Relaxed point defects in Zr3N4 (Pnma)

Each is one defect in a periodic cell, named by the atoms that it adds and removes. Nearby atoms may have rearranged, and its site needn't be the most stable one. Unless it was free, the lattice is the bulk crystal's, which may come from another functional.

Y in place of one Zr atom (N48YZr35, charge +1), loosely relaxed in r2SCAN:
84
Lattice="9.7969 0 0 0 9.8461 0 0 0 10.8171" pbc="T T T"
N 8.435 0.866 0.118
N 8.413 4.123 0.165
N 8.387 7.422 0.189
N 5.961 2.524 0.298
N 5.909 5.784 0.313
N 5.977 9.019 0.298
Zr 3.896 2.501 1.016
Zr 3.836 5.779 1.025
Zr 3.939 9.041 1.038
Zr 0.679 0.806 1.296
Zr 0.681 4.07 1.372
Zr 0.68 7.362 1.401
Zr 7.559 2.45 1.601
Zr 7.508 5.713 1.646
Zr 7.489 9.009 1.703
N 2.571 0.788 2.322
N 2.575 4.116 2.343
N 2.581 7.357 2.326
N 9.718 2.441 2.416
N 9.691 5.753 2.446
N 9.696 9.041 2.415
N 4.843 2.45 2.975
N 4.859 5.724 2.961
N 4.891 8.995 2.974
N 7.46 0.826 3.108
N 7.464 4.076 3.087
N 7.46 7.363 3.093
Zr 2.638 2.447 3.753
Zr 2.639 8.98 3.765
Zr 2.624 5.711 3.866
Zr 5.541 0.811 4.051
Zr 5.556 4.106 4.062
Zr 5.573 7.35 4.103
Zr 8.778 2.398 4.394
Zr 8.733 5.692 4.422
Zr 8.765 8.983 4.419
N 1.01 2.46 5.002
N 1.002 8.899 5.01
N 0.977 5.671 5.129
N 3.421 0.792 5.203
N 3.498 4.087 5.229
N 3.522 7.329 5.204
N 6.302 5.701 5.608
N 6.262 9.014 5.619
N 6.169 2.406 5.655
N 8.737 4.016 5.721
N 8.762 7.345 5.709
N 8.819 0.768 5.777
Zr 1.237 0.771 6.205
Zr 1.022 7.337 6.443
Zr 0.971 4.03 6.453
Zr 4.208 2.442 6.735
Zr 4.194 5.712 6.776
Zr 4.199 8.951 6.757
Zr 7.08 0.785 6.932
Zr 7.122 4.074 7.011
Zr 7.185 7.37 7.048
N 2.256 8.913 7.616
N 2.089 2.456 7.712
N 2.313 5.759 7.75
N 4.99 7.364 7.83
N 4.817 0.795 7.923
N 4.907 4.042 7.866
N 0.762 1.8 7.964
N 0.072 4.254 8.423
N 9.77 7.406 8.385
N 7.293 2.397 8.451
N 7.178 5.712 8.497
N 7.261 9.084 8.469
Y 2.468 0.754 9.194
Zr 2.179 7.394 9.248
Zr 2.214 4.194 9.301
Zr 9.172 2.546 9.481
Zr 9.047 5.731 9.509
Zr 9.03 8.865 9.667
Zr 6.017 0.847 9.822
Zr 5.934 4.141 9.819
Zr 5.898 7.393 9.806
N 3.901 4.147 10.524
N 3.868 7.431 10.495
N 1.419 5.767 10.644
N 1.293 9.003 10.587
N 4.034 0.84 10.67
N 1.391 2.567 10.671

Y in place of one Zr atom (N96YZr71, charge -1), relaxed in r2SCAN:
168
Lattice="-9.7969 -9.8461 0 9.7969 -9.8461 0 -9.7969 0 10.8171" pbc="T T T"
N -1.402 -15.585 0.198
N -1.423 -12.315 0.205
N -1.409 -9.025 0.199
N 8.383 -9.025 0.192
N -1.422 -5.736 0.205
N -1.402 -2.465 0.199
N -3.901 -13.948 0.304
N -3.896 -10.666 0.312
N 5.924 -10.696 0.313
N -3.896 -7.384 0.312
N 5.925 -7.354 0.314
N -3.9 -4.103 0.304
Zr 3.841 -13.951 1.009
Zr -5.956 -13.947 1.009
Zr -5.95 -10.665 1.013
Zr 3.872 -10.681 1.044
Zr -5.951 -7.385 1.013
Zr 3.873 -7.37 1.045
Zr 0.669 -15.583 1.349
Zr -9.126 -9.029 1.343
Zr 0.684 -9.027 1.339
Zr 0.669 -2.474 1.348
Zr 0.671 -12.292 1.351
Zr 0.671 -5.765 1.351
Zr -2.255 -17.231 1.598
Zr -2.271 -13.947 1.597
Zr -2.26 -10.67 1.595
Zr -2.26 -7.39 1.594
Zr -2.27 -4.113 1.597
Zr -2.257 -0.828 1.599
N -7.226 -12.309 2.322
N 2.565 -12.31 2.338
N -7.229 -9.026 2.319
N -7.226 -5.744 2.322
N 2.566 -5.742 2.337
N -0.064 -17.233 2.431
N -0.071 -13.957 2.444
N -9.861 -10.666 2.431
N -0.068 -10.659 2.447
N 2.556 -9.026 2.356
N -0.067 -7.394 2.448
N -0.07 -4.096 2.444
N -4.958 -17.234 2.997
N -4.953 -13.953 2.964
N -4.963 -10.667 2.97
N 4.84 -10.663 2.996
N -4.963 -7.384 2.97
N -4.953 -4.097 2.964
N -2.332 -18.872 3.082
N -2.331 -15.59 3.088
N -2.331 -12.304 3.089
N -2.336 -9.025 3.092
N -2.33 -5.747 3.089
N -2.33 -2.461 3.088
Zr -7.166 -13.948 3.817
Zr -7.17 -10.664 3.81
Zr 2.634 -10.664 3.827
Zr -7.169 -7.385 3.81
Zr 2.633 -7.385 3.827
Zr -7.165 -4.102 3.818
Zr -4.209 -18.87 4.085
Zr -4.222 -15.585 4.072
Zr -4.232 -12.307 4.06
Zr -4.235 -9.024 4.066
Zr -4.232 -5.741 4.06
Zr -4.221 -2.463 4.073
Zr -1.052 -13.947 4.399
Zr -10.85 -10.675 4.391
Zr -1.057 -10.662 4.403
Zr -10.851 -7.378 4.391
Zr -1.057 -7.39 4.403
Zr -1.052 -4.105 4.398
N -8.794 -13.957 5.103
N 1.004 -13.942 5.104
N -8.802 -10.67 5.084
N 1 -10.663 5.114
N -8.803 -7.383 5.084
N 1 -7.39 5.114
N -6.302 -15.591 5.221
N -6.302 -12.318 5.198
N -6.316 -9.026 5.206
N 3.497 -9.026 5.229
N -6.302 -5.734 5.197
N -6.302 -2.459 5.221
N -3.489 -17.228 5.62
N -3.499 -13.948 5.606
N -13.286 -10.669 5.62
N -3.508 -10.661 5.609
N -3.508 -7.39 5.609
N -3.499 -4.103 5.606
N -10.812 -12.309 5.71
N -1.018 -12.303 5.713
N -10.813 -9.025 5.682
N -1.025 -9.024 5.732
N -10.812 -5.741 5.71
N -1.018 -5.746 5.713
Zr -8.756 -15.587 6.423
Zr -8.748 -12.302 6.424
Zr 1.041 -12.309 6.424
Zr -8.77 -9.026 6.401
Zr 1.042 -9.025 6.431
Zr -8.748 -5.75 6.424
Zr -5.567 -17.237 6.769
Zr -5.584 -13.961 6.761
Zr -5.607 -10.683 6.755
Zr -5.608 -7.372 6.756
Zr -5.584 -4.094 6.761
Zr -5.567 -0.818 6.769
Zr -2.63 -15.59 7.015
Zr -12.426 -12.308 7.014
Zr -2.65 -12.307 7.004
Zr -12.385 -9.025 7.04
Zr -2.662 -9.026 7.005
Zr -2.65 -5.746 7.004
N -7.473 -17.236 7.736
N -7.484 -13.97 7.729
N -7.509 -10.781 7.656
N -7.509 -7.271 7.655
N -7.484 -4.081 7.73
N -7.473 -0.815 7.736
N -4.84 -12.314 7.835
N -4.84 -5.738 7.835
N -4.843 -15.588 7.856
N -14.626 -9.026 7.86
N -4.933 -9.026 7.902
N -4.843 -2.464 7.856
N -9.832 -9.025 8.312
N -9.752 -15.596 8.377
N -9.773 -12.326 8.371
N 0.053 -9.025 8.384
N -9.773 -5.723 8.37
N -9.753 -2.453 8.377
N -12.382 -13.956 8.499
N -2.585 -13.94 8.499
N -12.385 -10.677 8.51
N -2.591 -10.659 8.493
N -12.385 -7.372 8.511
N -2.591 -7.39 8.493
Zr -7.544 -18.867 9.23
Zr -7.544 -15.59 9.226
Zr -7.566 -12.32 9.236
Y -7.445 -9.023 9.187
Zr -7.565 -5.724 9.234
Zr -7.544 -2.453 9.226
Zr -10.486 -17.229 9.468
Zr -10.489 -13.953 9.475
Zr -10.462 -10.663 9.463
Zr -0.69 -10.663 9.468
Zr -10.461 -7.384 9.463
Zr -10.489 -4.093 9.474
Zr -13.648 -12.304 9.811
Zr -3.865 -12.316 9.8
Zr -13.648 -9.027 9.815
Zr -3.859 -9.026 9.841
Zr -13.648 -5.749 9.811
Zr -3.865 -5.738 9.799
N -5.912 -15.595 10.515
N -15.709 -12.305 10.515
N -5.917 -12.309 10.51
N -15.708 -9.026 10.516
N -5.917 -5.745 10.509
N -8.402 -17.237 10.618
N -8.405 -13.968 10.623
N -18.199 -10.661 10.617
N -8.443 -10.733 10.643
N -5.836 -9.026 10.65
N -8.445 -7.319 10.643
N -8.405 -4.084 10.623
